Relaxed structures from a DFT study of the reaction O-H* + Zr(NMe2)4 → O-Zr(NMe2)3* + HNMe2 (first ligand exchange) on hydroxylated monoclinic HfO2(-111), with 2.3 terminal OH and 2.3 bridging OH per nm²

They can include metastable forms and reference structures, such as a clean host or a free molecule. Learned potentials proposed many of the starting structures, and made any amorphous part.

A slab (C8H36Hf36N4O78Zr), relaxed in r2SCAN+rVV10 with the first 45 atoms held:
163
Lattice="11.8704 0 0 -4.9449 11.0328 0 0 0 30" pbc="T T F"
H 5.751 0.775 6.004
H 0.148 4.439 6
H 6.411 8.122 6.001
O 6.536 0.742 6.556
O 0.933 4.409 6.553
O 7.196 8.091 6.554
H 7.313 2.317 6.789
H 1.708 5.995 6.787
H -3.897 9.674 6.787
O 7.827 3.063 7.194
O 2.221 6.74 7.193
O -3.384 10.418 7.194
O 10.59 0.437 7.717
O 4.985 4.115 7.717
O -0.62 7.793 7.717
O 4.18 0.523 7.891
O -1.425 4.201 7.891
O 4.84 7.878 7.891
O 1.743 1.992 8.309
Hf 9.5 2.307 8.263
O 8.008 5.67 8.308
Hf 3.895 5.984 8.263
O 2.403 9.348 8.307
Hf -1.71 9.662 8.263
Hf 6.26 0.164 8.485
O 8.253 0.694 8.528
Hf 3.756 2.563 8.468
Hf 0.655 3.841 8.484
O 2.648 4.372 8.528
Hf -1.849 6.241 8.467
Hf 6.92 7.519 8.484
O -2.957 8.05 8.527
Hf 4.416 9.918 8.467
Hf 0.508 0.409 8.787
Hf 6.774 4.087 8.787
Hf 1.168 7.764 8.787
O 5.817 2.115 9.188
O 0.213 5.793 9.187
O 6.478 9.47 9.187
O -0.555 2.245 9.378
O 5.71 5.923 9.378
O 0.105 9.6 9.378
O 8.502 3.201 9.729
O 2.897 6.879 9.728
O -2.708 10.556 9.728
O 3.703 2.768 10.427
O -1.904 6.466 10.441
O 4.37 10.132 10.427
O 6.607 0.142 10.793
O 1.01 3.835 10.783
O 7.296 7.516 10.807
O 0.205 0.291 10.946
O 6.474 3.986 10.938
O 0.861 7.662 10.953
Hf 5.496 1.975 11.286
Hf -0.129 5.673 11.322
Hf 6.161 9.326 11.283
Hf -0.267 2.286 11.527
Hf 6.004 5.972 11.536
O 4.224 0.413 11.607
O -1.395 4.085 11.561
O 4.879 7.769 11.554
Hf 0.377 9.639 11.622
O 9.636 1.667 11.704
Hf 8.514 3.492 11.75
O 4.031 5.368 11.688
Hf 2.904 7.182 11.747
O -1.593 9.032 11.706
Hf -2.681 10.853 11.748
Hf 8.355 0.113 11.966
Hf 2.759 3.813 11.956
Hf -2.808 7.443 12.036
O 1.783 1.796 12.324
O 2.42 9.163 12.349
O 8.034 5.471 12.364
O 7.225 1.947 12.496
O 1.632 5.638 12.508
O -3.971 9.317 12.55
O 4.555 2.997 12.828
O 5.17 10.259 12.843
O -1.073 6.617 12.902
O -0.239 2.652 13.536
O 6.024 6.342 13.563
O 0.332 9.878 13.664
O 8.819 3.488 13.892
O 3.232 7.206 13.9
O 2.438 3.695 14.038
O -2.333 10.902 13.954
O 8.039 0.007 14.065
O -3.154 7.372 14.163
Hf 1.49 1.721 14.443
Hf 7.737 5.361 14.491
Hf 2.11 9.04 14.472
O 0.185 0.177 14.714
Hf -3.601 9.375 14.702
O 5.595 1.419 14.842
Hf 7.598 1.934 14.785
Hf 4.504 3.25 14.776
Hf 2.001 5.616 14.777
Hf 5.133 10.584 14.78
O 6.513 3.784 14.926
O 0.014 5.063 14.869
Hf -1.253 3.454 15.029
Hf -1.115 6.844 15.004
O 0.925 7.442 14.979
O 6.337 8.816 14.996
Hf 5.027 7.168 15.059
Hf -0.616 10.923 15.298
O 9.69 1.559 15.406
O 4.094 5.279 15.39
O 3.252 1.763 15.518
O 9.483 5.249 15.542
O 3.931 9.015 15.543
O -1.617 8.886 15.599
O 0.434 2.648 16.092
O 6.693 6.322 16.084
O 1.229 10.098 16.059
H 0.976 3.389 16.472
H 1.742 10.821 16.494
O 1.838 4.909 16.706
H 7.232 6.871 16.739
O -3.482 10.068 16.706
O 7.395 1.428 16.751
H -4.172 10.649 17.033
H 2.691 4.831 17.141
H 8.234 1.396 17.219
H 0.504 8.489 17.231
N -0.942 6.933 17.334
H 6.325 9.196 17.413
H 2.19 1.089 17.589
H 1.169 6.905 17.567
N -1.013 10.868 17.648
H -0.266 4.99 17.794
H -2.036 5.202 17.844
C 0.319 7.562 17.775
Zr -2.123 8.8 17.813
C 3.112 0.959 18.146
H 3.664 1.904 18.066
C -1.081 5.67 18.07
H 5.663 7.722 18.107
N 7.78 7.822 18.104
C 6.477 8.463 18.202
H 5.692 0.786 18.385
H 0.837 10.061 18.373
C 0.17 10.9 18.54
H 7.106 5.935 18.811
H 0.321 7.761 18.852
C 7.785 6.75 19.104
H 2.876 0.824 19.208
H -1.014 5.828 19.154
H 8.776 6.33 19.238
H 6.323 8.948 19.178
H -3.505 10.047 19.565
H -0.153 10.868 19.587
N -1.826 8.781 19.867
H 7.449 7.117 20.084
C -2.891 9.625 20.376
H -0.257 7.602 20.622
H -2.502 10.484 20.942
C -1.039 8.28 20.963
H -3.579 9.074 21.034
H -0.556 9.092 21.529
H -1.665 7.723 21.678

A slab (C8H36Hf36N4O78Zr), relaxed in r2SCAN+rVV10 with the first 45 atoms held:
163
Lattice="11.8704 0 0 -4.9449 11.0328 0 0 0 30" pbc="T T F"
H 5.751 0.775 6.004
H 0.148 4.439 6
H 6.411 8.122 6.001
O 6.536 0.742 6.556
O 0.933 4.409 6.553
O 7.196 8.091 6.554
H 7.313 2.317 6.789
H 1.708 5.995 6.787
H -3.897 9.674 6.787
O 7.827 3.063 7.194
O 2.221 6.74 7.193
O -3.384 10.418 7.194
O 10.59 0.437 7.717
O 4.985 4.115 7.717
O -0.62 7.793 7.717
O 4.18 0.523 7.891
O -1.425 4.201 7.891
O 4.84 7.878 7.891
O 1.743 1.992 8.309
Hf 9.5 2.307 8.263
O 8.008 5.67 8.308
Hf 3.895 5.984 8.263
O 2.403 9.348 8.307
Hf -1.71 9.662 8.263
Hf 6.26 0.164 8.485
O 8.253 0.694 8.528
Hf 3.756 2.563 8.468
Hf 0.655 3.841 8.484
O 2.648 4.372 8.528
Hf -1.849 6.241 8.467
Hf 6.92 7.519 8.484
O -2.957 8.05 8.527
Hf 4.416 9.918 8.467
Hf 0.508 0.409 8.787
Hf 6.774 4.087 8.787
Hf 1.168 7.764 8.787
O 5.817 2.115 9.188
O 0.213 5.793 9.187
O 6.478 9.47 9.187
O -0.555 2.245 9.378
O 5.71 5.923 9.378
O 0.105 9.6 9.378
O 8.502 3.201 9.729
O 2.897 6.879 9.728
O -2.708 10.556 9.728
O 3.697 2.754 10.425
O -1.906 6.466 10.446
O 4.367 10.12 10.434
O 6.608 0.138 10.789
O 1.003 3.834 10.787
O 7.292 7.515 10.809
O 0.206 0.284 10.944
O 6.475 3.984 10.936
O 0.862 7.665 10.95
Hf 5.495 1.969 11.282
Hf -0.139 5.677 11.334
Hf 6.163 9.327 11.293
Hf -0.268 2.278 11.522
Hf 6.003 5.97 11.529
O 4.224 0.411 11.629
O -1.39 4.083 11.588
O 4.879 7.778 11.595
Hf 0.385 9.637 11.613
O 9.629 1.667 11.673
Hf 8.513 3.482 11.746
O 4.02 5.377 11.672
Hf 2.895 7.189 11.745
O -1.589 9.03 11.701
Hf -2.685 10.842 11.753
Hf 2.756 3.817 11.946
Hf 8.357 0.11 11.977
Hf -2.802 7.443 12.047
O 1.773 1.784 12.33
O 8.043 5.468 12.362
O 2.421 9.164 12.362
O 7.224 1.935 12.491
O 1.623 5.65 12.509
O -3.968 9.301 12.564
O 4.568 3.022 12.808
O -1.072 6.626 12.924
O 5.211 10.329 12.853
O -0.265 2.58 13.543
O 6.011 6.286 13.549
O 0.338 9.861 13.653
O 8.8 3.464 13.877
O 3.184 7.215 13.908
O 2.422 3.701 14.004
O -2.378 10.888 13.961
O 3.092 11.027 14.078
O -3.149 7.351 14.185
Hf 1.467 1.709 14.457
Hf 7.733 5.335 14.469
Hf 2.08 9.042 14.511
Hf 4.509 3.269 14.749
O 5.603 1.43 14.808
Hf 7.598 1.923 14.791
Hf 1.987 5.601 14.78
Hf -3.602 9.318 14.756
Hf 5.143 10.572 14.803
O 0.006 5.074 14.892
O 6.285 8.776 14.863
O 0.246 0.106 14.976
Hf -1.262 3.442 15.026
O 6.521 3.787 14.976
Hf 4.989 7.168 15.004
Hf -1.13 6.856 15.064
O 0.915 7.439 15.096
Hf -0.637 10.941 15.229
O 9.691 1.558 15.406
O 3.255 1.799 15.447
O 4.11 5.286 15.354
O 9.477 5.211 15.495
O -1.584 8.977 15.604
O 3.92 9.024 15.561
O 0.421 2.675 16.073
O 6.669 6.367 16.095
O 1.163 10.101 16.101
H 0.999 3.403 16.447
H 7.219 7.1 16.424
H 1.704 10.835 16.485
O 1.949 4.729 16.638
O 7.408 1.374 16.745
O -3.751 8.796 16.817
H 1.583 0.249 17.127
H 2.808 4.67 17.063
H 8.248 1.335 17.209
H 7.317 9.004 17.304
N -1.262 6.845 17.402
N 3.701 0.03 17.459
H 2.424 1.726 17.567
H 0.847 6.918 17.601
C 2.387 0.651 17.749
H 0.149 5.311 17.736
H 8.571 6.258 17.666
H 4.662 1.853 17.941
H -2.128 4.994 17.981
C -0.004 6.362 17.986
Zr -1.801 8.949 18.001
H 5.676 0.43 18.146
C -2.312 6.071 18.081
H 1.196 9.325 18.19
C 4.664 0.799 18.257
H 2.104 0.51 18.797
H 7.261 7.489 18.845
H -0.018 6.456 19.077
H -2.325 6.297 19.158
C 1.029 9.089 19.243
H 4.399 0.77 19.322
H 6.477 8.993 19.387
H 1.63 8.198 19.48
N -0.377 8.86 19.523
N -3.265 8.977 19.515
C 7.327 8.305 19.566
H 1.432 9.917 19.847
H -3.986 10.706 20.512
H 7.148 7.865 20.558
C -3.199 9.938 20.598
H -2.233 10.446 20.617
C -0.513 8.395 20.888
H 0.146 7.533 21.077
H -1.536 8.089 21.095
H -0.224 9.171 21.614
H -3.336 9.456 21.578

A slab (C8H36Hf36N4O78Zr), relaxed in r2SCAN+rVV10 with the first 45 atoms held:
163
Lattice="11.8704 0 0 -4.9449 11.0328 0 0 0 30" pbc="T T F"
H 5.751 0.775 6.004
H 0.148 4.439 6
H 6.411 8.122 6.001
O 6.536 0.742 6.556
O 0.933 4.409 6.553
O 7.196 8.091 6.554
H 7.313 2.317 6.789
H 1.708 5.995 6.787
H -3.897 9.674 6.787
O 7.827 3.063 7.194
O 2.221 6.74 7.193
O -3.384 10.418 7.194
O 10.59 0.437 7.717
O 4.985 4.115 7.717
O -0.62 7.793 7.717
O 4.18 0.523 7.891
O -1.425 4.201 7.891
O 4.84 7.878 7.891
O 1.743 1.992 8.309
Hf 9.5 2.307 8.263
O 8.008 5.67 8.308
Hf 3.895 5.984 8.263
O 2.403 9.348 8.307
Hf -1.71 9.662 8.263
Hf 6.26 0.164 8.485
O 8.253 0.694 8.528
Hf 3.756 2.563 8.468
Hf 0.655 3.841 8.484
O 2.648 4.372 8.528
Hf -1.849 6.241 8.467
Hf 6.92 7.519 8.484
O -2.957 8.05 8.527
Hf 4.416 9.918 8.467
Hf 0.508 0.409 8.787
Hf 6.774 4.087 8.787
Hf 1.168 7.764 8.787
O 5.817 2.115 9.188
O 0.213 5.793 9.187
O 6.478 9.47 9.187
O -0.555 2.245 9.378
O 5.71 5.923 9.378
O 0.105 9.6 9.378
O 8.502 3.201 9.729
O 2.897 6.879 9.728
O -2.708 10.556 9.728
O 3.705 2.77 10.425
O -1.902 6.472 10.441
O 4.371 10.142 10.429
O 6.611 0.142 10.795
O 1.01 3.835 10.782
O 7.298 7.52 10.804
O 0.204 0.292 10.947
O 6.473 3.986 10.94
O 0.863 7.664 10.954
Hf 5.502 1.973 11.283
Hf -0.129 5.673 11.321
Hf 6.159 9.328 11.281
Hf -0.269 2.288 11.531
Hf 6.007 5.976 11.535
O 4.876 7.769 11.537
O 4.225 0.41 11.596
O -1.397 4.086 11.551
Hf 0.379 9.641 11.622
O 9.637 1.668 11.713
O 4.037 5.363 11.7
Hf 2.907 7.18 11.744
O -1.588 9.034 11.713
Hf -2.68 10.854 11.747
Hf 8.512 3.493 11.75
Hf 8.353 0.117 11.979
Hf 2.757 3.81 11.952
Hf -2.807 7.447 12.034
O 1.782 1.797 12.32
O 2.423 9.162 12.346
O 8.037 5.477 12.357
O 7.224 1.949 12.498
O 1.632 5.639 12.505
O -3.97 9.317 12.55
O 4.541 2.962 12.827
O 5.16 10.246 12.846
O -1.072 6.614 12.902
O -0.23 2.675 13.536
O 6.039 6.383 13.555
O 0.35 9.904 13.673
O 8.833 3.505 13.891
O 3.241 7.207 13.895
O -2.32 10.903 13.948
O 2.442 3.7 14.034
O 8.027 0.008 14.089
O -3.145 7.38 14.163
Hf 1.49 1.724 14.436
Hf 7.748 5.375 14.481
Hf 2.131 9.033 14.459
O 0.195 0.172 14.689
Hf -3.594 9.38 14.703
Hf 7.637 1.968 14.805
Hf 4.505 3.258 14.763
O 6.496 3.815 14.826
Hf 2.002 5.616 14.774
Hf 5.139 10.581 14.781
O 0.019 5.063 14.879
O 5.623 1.441 14.951
Hf -1.251 3.452 15.045
Hf -1.109 6.845 15.003
O 0.93 7.444 14.966
O 6.351 8.816 15.025
Hf 5.036 7.171 15.061
O 9.717 1.531 15.334
Hf -0.609 10.935 15.294
O 4.1 5.28 15.386
O 3.252 1.761 15.506
O 9.49 5.258 15.539
O 3.931 9.005 15.548
O -1.607 8.893 15.605
O 0.442 2.64 16.094
O 6.694 6.31 16.091
O 1.237 10.066 16.067
H 0.985 3.379 16.475
H 1.769 10.645 16.626
O 1.85 4.904 16.704
H 7.233 6.868 16.73
O -3.456 10.103 16.703
O 7.623 2.02 16.81
H -4.149 10.68 17.03
H 2.707 4.831 17.133
H 0.522 8.466 17.238
H 6.85 2.369 17.259
N -0.943 6.932 17.338
H 6.349 9.241 17.43
H 2.242 1.122 17.595
H 1.167 6.872 17.559
N -0.975 10.887 17.646
H -0.285 4.979 17.783
H -2.052 5.204 17.84
C 0.328 7.539 17.778
Zr -2.112 8.812 17.809
C 3.167 0.988 18.145
H 3.726 1.93 18.051
C -1.093 5.665 18.066
H 5.678 7.757 18.094
N 7.795 7.849 18.106
C 6.495 8.493 18.206
H 5.781 0.751 18.343
H 0.833 10.019 18.404
C 0.209 10.898 18.527
H 7.119 5.964 18.815
H 0.34 7.727 18.857
C 7.801 6.777 19.105
H 2.94 0.864 19.21
H -1.019 5.815 19.151
H 8.791 6.353 19.235
H 6.338 8.961 19.19
H -3.465 10.081 19.544
H -0.1 10.932 19.577
N -1.794 8.806 19.86
H 7.47 7.146 20.086
C -2.857 9.658 20.359
H -0.231 7.628 20.627
H -2.468 10.518 20.925
C -1.015 8.305 20.962
H -3.552 9.112 21.014
H -0.536 9.119 21.53
H -1.645 7.749 21.674

A slab (C8H36Hf36N4O78Zr), relaxed in r2SCAN+rVV10 with the first 45 atoms held:
163
Lattice="11.8704 0 0 -4.9449 11.0328 0 0 0 30" pbc="T T F"
H 5.751 0.775 6.004
H 0.148 4.439 6
H 6.411 8.122 6.001
O 6.536 0.742 6.556
O 0.933 4.409 6.553
O 7.196 8.091 6.554
H 7.313 2.317 6.789
H 1.708 5.995 6.787
H -3.897 9.674 6.787
O 7.827 3.063 7.194
O 2.221 6.74 7.193
O -3.384 10.418 7.194
O 10.59 0.437 7.717
O 4.985 4.115 7.717
O -0.62 7.793 7.717
O 4.18 0.523 7.891
O -1.425 4.201 7.891
O 4.84 7.878 7.891
O 1.743 1.992 8.309
Hf 9.5 2.307 8.263
O 8.008 5.67 8.308
Hf 3.895 5.984 8.263
O 2.403 9.348 8.307
Hf -1.71 9.662 8.263
Hf 6.26 0.164 8.485
O 8.253 0.694 8.528
Hf 3.756 2.563 8.468
Hf 0.655 3.841 8.484
O 2.648 4.372 8.528
Hf -1.849 6.241 8.467
Hf 6.92 7.519 8.484
O -2.957 8.05 8.527
Hf 4.416 9.918 8.467
Hf 0.508 0.409 8.787
Hf 6.774 4.087 8.787
Hf 1.168 7.764 8.787
O 5.817 2.116 9.188
O 0.213 5.793 9.187
O 6.478 9.47 9.187
O -0.556 2.245 9.378
O 5.71 5.923 9.378
O 0.104 9.6 9.378
O 8.502 3.201 9.728
O 2.897 6.879 9.728
O -2.708 10.556 9.728
O 3.701 2.762 10.425
O -1.902 6.454 10.43
O 4.364 10.136 10.45
O 6.629 0.138 10.808
O 1.006 3.833 10.774
O 7.268 7.527 10.803
O 0.202 0.29 10.946
O 6.468 3.979 10.947
O 0.869 7.66 10.938
Hf 5.506 1.969 11.292
Hf -0.116 5.656 11.286
Hf 6.126 9.352 11.338
Hf -0.269 2.275 11.534
Hf 0.396 9.637 11.542
O 4.223 0.412 11.604
O -1.384 4.093 11.593
Hf 5.995 5.973 11.579
O 4.873 7.763 11.591
O 9.636 1.666 11.693
Hf 8.511 3.491 11.739
O 4.026 5.364 11.698
O -1.599 9.044 11.668
Hf -2.699 10.853 11.741
Hf 2.914 7.176 11.754
Hf 8.403 0.09 12.046
Hf 2.758 3.797 11.957
Hf -2.854 7.48 11.974
O 1.769 1.798 12.326
O 8.041 5.485 12.318
O 2.433 9.145 12.374
O 7.248 1.943 12.501
O 1.631 5.635 12.499
O -3.989 9.308 12.562
O 4.534 2.999 12.813
O -1.056 6.695 12.831
O 5.202 10.258 12.956
O -0.285 2.555 13.548
O 6.023 6.314 13.621
O 0.363 9.863 13.573
O 8.805 3.533 13.882
O 3.202 7.193 13.947
O -2.389 10.895 13.899
O 2.414 3.652 14.046
O -3.172 7.36 14.085
O 3.078 11.031 14.146
Hf 1.465 1.704 14.469
Hf 7.743 5.361 14.454
Hf 2.132 9.036 14.499
O 5.572 1.378 14.647
O -0.011 5.085 14.684
Hf 7.566 1.959 14.761
Hf 4.479 3.199 14.769
Hf 1.98 5.601 14.755
Hf -1.103 6.885 14.787
Hf -3.595 9.315 14.756
O 0.237 0.116 14.857
O 6.478 3.777 14.891
Hf -1.267 3.491 15.001
O 0.899 7.452 15.028
Hf -0.598 10.845 15.013
Hf 5.149 10.639 15.061
Hf 4.957 7.115 15.2
O 6.332 8.747 15.301
O 9.61 1.65 15.448
O 4.033 5.197 15.357
O -1.578 8.931 15.392
O -2.327 5.328 15.536
O 3.896 9.01 15.533
O 3.255 1.664 15.568
O 0.427 2.748 16.033
O 6.841 6.276 16.062
O 1.064 10.095 16.111
H 0.939 3.52 16.424
H 1.535 10.89 16.47
O 7.098 1.527 16.698
O 1.639 4.961 16.685
H 7.321 6.369 16.942
O -3.653 9.392 16.903
H -2.171 7.498 17.229
H 7.82 1.554 17.329
H 2.407 4.865 17.252
H -2.776 9.228 17.263
H 0.604 0.505 17.425
H 2.585 7.062 17.35
N 5.608 10.626 17.365
N 4.722 7.127 17.504
H 3.492 10.473 17.584
H 3.234 8.643 17.748
H 11.132 1.591 17.756
H 4.122 5.115 17.815
Zr 6.469 8.545 17.819
C 11.506 0.576 17.908
H 5.85 5.352 17.888
C 3.374 7.583 17.908
C 4.901 5.811 18.146
C 4.361 10.886 18.094
H 9.168 0.939 18.188
H -2.049 6.018 18.168
C -2.438 7.044 18.184
N 8 7.077 18.415
H 11.634 0.428 18.99
H 3.194 7.352 18.963
H -1.887 7.582 18.976
H 4.388 10.497 19.118
H 4.824 5.899 19.236
H 7.901 5.205 19.414
C 7.758 6.278 19.613
N 6.162 8.893 19.824
H -3.666 9.444 19.785
H 6.749 6.42 19.993
H 4.156 8.48 20.286
H 8.46 6.547 20.416
C 7.372 9.34 20.49
C 5.087 8.759 20.776
H 7.229 10.321 20.966
H 7.688 8.635 21.271
H 4.908 9.695 21.325
H 5.318 7.989 21.53

A slab (C6H29Hf36N3O78Zr), relaxed in r2SCAN+rVV10 with the first 45 atoms held:
153
Lattice="11.8704 0 0 -4.9449 11.0328 0 0 0 30" pbc="T T F"
H 5.751 0.775 6.004
H 0.148 4.439 6
H 6.411 8.122 6.001
O 6.536 0.742 6.556
O 0.933 4.409 6.553
O 7.196 8.091 6.554
H 7.313 2.317 6.789
H 1.708 5.995 6.787
H -3.897 9.674 6.787
O 7.827 3.063 7.194
O 2.221 6.74 7.193
O -3.384 10.418 7.194
O 10.59 0.437 7.717
O 4.985 4.115 7.717
O -0.62 7.793 7.717
O 4.18 0.523 7.891
O -1.425 4.201 7.891
O 4.84 7.878 7.891
O 1.743 1.992 8.309
Hf 9.5 2.307 8.263
O 8.008 5.67 8.308
Hf 3.895 5.984 8.263
O 2.403 9.348 8.307
Hf -1.71 9.662 8.263
Hf 6.26 0.164 8.485
O 8.253 0.694 8.528
Hf 3.756 2.563 8.468
Hf 0.655 3.841 8.484
O 2.648 4.372 8.528
Hf -1.849 6.241 8.467
Hf 6.92 7.519 8.484
O -2.957 8.05 8.527
Hf 4.416 9.918 8.467
Hf 0.508 0.409 8.787
Hf 6.774 4.087 8.787
Hf 1.168 7.764 8.787
O 5.817 2.115 9.188
O 0.213 5.793 9.187
O 6.478 9.47 9.187
O -0.555 2.245 9.378
O 5.71 5.923 9.378
O 0.105 9.6 9.378
O 8.502 3.201 9.729
O 2.897 6.879 9.728
O -2.708 10.556 9.728
O 3.696 2.756 10.429
O -1.91 6.452 10.44
O 4.363 10.117 10.433
O 6.607 0.145 10.789
O 1.005 3.825 10.788
O 7.287 7.508 10.804
O 0.208 0.291 10.941
O 6.473 3.98 10.936
O 0.864 7.663 10.947
Hf 5.493 1.972 11.287
Hf -0.13 5.668 11.318
Hf 6.159 9.328 11.294
Hf -0.269 2.275 11.532
Hf 6.001 5.963 11.537
O 4.222 0.414 11.627
O -1.385 4.082 11.605
O 4.885 7.773 11.608
Hf 0.386 9.638 11.603
O 9.623 1.676 11.664
Hf 8.511 3.488 11.746
O 4.019 5.366 11.664
Hf 2.901 7.181 11.743
O -1.585 9.033 11.698
Hf -2.687 10.843 11.755
Hf 8.359 0.118 11.974
Hf 2.756 3.807 11.96
Hf -2.814 7.45 12.027
O 1.775 1.784 12.347
O 8.037 5.467 12.363
O 2.429 9.16 12.353
O 7.225 1.943 12.501
O 1.631 5.638 12.5
O -3.966 9.306 12.534
O 4.562 3.017 12.825
O 5.211 10.358 12.841
O -1.064 6.64 12.883
O -0.28 2.532 13.561
O 5.98 6.218 13.568
O 0.36 9.897 13.636
O 8.797 3.482 13.892
O 3.205 7.203 13.901
O 2.42 3.684 14.037
O -2.393 10.885 13.98
O -3.166 7.33 14.145
O 3.095 11.028 14.075
Hf 1.468 1.693 14.478
Hf 7.73 5.343 14.486
Hf 2.1 9.044 14.488
O 6.251 8.749 14.73
O 5.597 1.424 14.802
Hf 7.593 1.926 14.795
Hf 4.503 3.258 14.773
O 0 5.042 14.793
Hf 1.985 5.604 14.773
Hf -3.651 9.292 14.764
Hf 5.139 10.565 14.8
O 0.231 0.098 14.996
Hf -1.269 3.436 15.029
O 6.516 3.782 15.004
Hf -1.104 6.823 14.964
Hf 4.989 7.156 15.017
O 0.921 7.435 14.996
Hf -0.622 10.925 15.21
O 9.67 1.56 15.419
O 4.062 5.264 15.4
O 3.256 1.776 15.507
O 9.486 5.237 15.534
O -1.527 8.923 15.467
O 3.924 9.017 15.564
O 0.423 2.689 16.092
O 6.673 6.391 16.102
O 1.178 10.091 16.083
H 0.951 3.445 16.467
H 7.184 7.134 16.485
H 1.703 10.834 16.482
O 7.363 1.358 16.748
O 1.773 4.941 16.712
O -3.806 8.774 16.755
H 1.64 0.376 17.235
H 8.195 1.317 17.228
H 2.618 4.857 17.163
N -0.969 6.916 17.308
H 0.485 8.474 17.368
N -1.252 10.837 17.503
Zr -2.082 8.787 17.615
H 1.124 6.877 17.686
H 2.681 1.655 17.838
C 2.491 0.58 17.891
H -0.635 4.916 17.926
H -2.342 5.42 17.887
C 0.256 7.519 17.861
C -1.329 5.747 18.118
H 5.14 1.197 18.219
C 4.762 0.191 18.44
H 0.661 10.539 18.38
H 2.19 0.331 18.918
H 0.164 7.67 18.947
H -1.274 5.986 19.187
H 7.472 8.015 19.212
H 4.383 0.192 19.469
N -2.416 8.588 19.658
C 8.135 8.133 20.073
H -0.566 9.103 20.516
H 8.189 7.164 20.591
C -1.559 8.757 20.809
H 7.661 8.847 20.763
H -1.435 7.816 21.367
H -1.972 9.494 21.515

A slab (C6H29Hf36N3O78Zr), relaxed in r2SCAN+rVV10 with the first 45 atoms held:
153
Lattice="11.8704 0 0 -4.9449 11.0328 0 0 0 30" pbc="T T F"
H 5.751 0.775 6.004
H 0.148 4.439 6
H 6.411 8.122 6.001
O 6.536 0.742 6.556
O 0.933 4.409 6.553
O 7.196 8.091 6.554
H 7.313 2.317 6.789
H 1.708 5.995 6.787
H -3.897 9.674 6.787
O 7.827 3.063 7.194
O 2.221 6.74 7.193
O -3.384 10.418 7.194
O 10.59 0.437 7.717
O 4.985 4.115 7.717
O -0.62 7.793 7.717
O 4.18 0.523 7.891
O -1.425 4.201 7.891
O 4.84 7.878 7.891
O 1.743 1.992 8.309
Hf 9.5 2.307 8.263
O 8.008 5.67 8.308
Hf 3.895 5.984 8.263
O 2.403 9.348 8.307
Hf -1.71 9.662 8.263
Hf 6.26 0.164 8.485
O 8.253 0.694 8.528
Hf 3.756 2.563 8.468
Hf 0.655 3.841 8.484
O 2.648 4.372 8.528
Hf -1.849 6.241 8.467
Hf 6.92 7.519 8.484
O -2.957 8.05 8.527
Hf 4.416 9.918 8.467
Hf 0.508 0.409 8.787
Hf 6.774 4.087 8.787
Hf 1.168 7.764 8.787
O 5.817 2.115 9.188
O 0.213 5.793 9.187
O 6.478 9.47 9.187
O -0.555 2.245 9.378
O 5.71 5.923 9.378
O 0.105 9.6 9.378
O 8.502 3.201 9.729
O 2.897 6.879 9.728
O -2.708 10.556 9.728
O 3.697 2.755 10.428
O -1.909 6.455 10.439
O 4.363 10.122 10.434
O 6.609 0.144 10.79
O 1.005 3.824 10.786
O 7.287 7.51 10.805
O 0.207 0.291 10.942
O 6.473 3.981 10.936
O 0.865 7.664 10.947
Hf 5.497 1.971 11.285
Hf -0.131 5.669 11.318
Hf 6.158 9.331 11.296
Hf -0.269 2.276 11.532
Hf 6.002 5.964 11.537
O 4.224 0.413 11.626
O -1.387 4.083 11.598
O 4.885 7.772 11.606
Hf 0.387 9.638 11.603
O 9.624 1.676 11.671
Hf 8.51 3.489 11.747
O 4.02 5.364 11.664
Hf 2.902 7.178 11.741
O -1.584 9.033 11.7
Hf -2.686 10.842 11.754
Hf 8.358 0.119 11.982
Hf 2.755 3.806 11.956
Hf -2.814 7.45 12.027
O 1.777 1.782 12.345
O 8.037 5.47 12.36
O 2.43 9.158 12.352
O 7.225 1.944 12.503
O 1.63 5.638 12.498
O -3.965 9.307 12.537
O 4.562 3.012 12.821
O 5.205 10.352 12.845
O -1.063 6.639 12.883
O -0.267 2.554 13.557
O 5.983 6.22 13.568
O 0.365 9.9 13.641
O 8.796 3.496 13.895
O 3.208 7.199 13.898
O 2.423 3.686 14.032
O -2.386 10.885 13.979
O -3.161 7.332 14.146
O 3.081 11.02 14.089
Hf 1.467 1.695 14.475
Hf 7.732 5.345 14.487
Hf 2.11 9.036 14.481
O 6.257 8.744 14.738
O 5.601 1.429 14.831
Hf 7.616 1.933 14.809
Hf 4.503 3.262 14.763
O 0.002 5.043 14.796
Hf 1.985 5.604 14.772
Hf -3.649 9.292 14.765
Hf 5.138 10.563 14.805
O 0.237 0.095 14.989
Hf -1.268 3.434 15.034
O 6.513 3.786 14.997
Hf -1.101 6.821 14.965
Hf 4.992 7.154 15.02
O 0.923 7.435 14.997
Hf -0.621 10.93 15.202
O 9.689 1.542 15.348
O 4.062 5.263 15.402
O 3.255 1.78 15.504
O 9.49 5.241 15.536
O -1.518 8.928 15.473
O 3.923 9.005 15.564
O 0.424 2.687 16.092
O 6.673 6.386 16.108
O 1.193 10.089 16.094
H 0.951 3.443 16.467
H 7.185 7.129 16.489
H 1.757 10.783 16.491
O 1.774 4.938 16.711
O 7.488 1.557 16.793
O -3.798 8.767 16.758
H 1.625 0.346 17.212
H 2.621 4.857 17.158
H 6.694 1.827 17.26
N -0.966 6.916 17.311
H 0.492 8.474 17.384
N -1.256 10.853 17.499
Zr -2.074 8.786 17.613
H 1.129 6.871 17.674
H 2.631 1.647 17.823
C 2.465 0.568 17.876
H -0.646 4.912 17.925
H -2.347 5.428 17.888
C 0.264 7.512 17.864
C -1.333 5.748 18.119
H 4.979 1.294 18.315
H 0.688 10.673 18.336
C 4.726 0.23 18.451
H 2.16 0.312 18.9
H 0.178 7.648 18.952
H -1.274 5.985 19.188
H 7.481 8.127 19.225
H 4.371 0.131 19.484
N -2.382 8.613 19.664
C 8.15 8.222 20.084
H -0.511 9.054 20.52
H 8.161 7.257 20.612
C -1.518 8.751 20.814
H 7.71 8.964 20.767
H -1.432 7.808 21.375
H -1.9 9.506 21.517
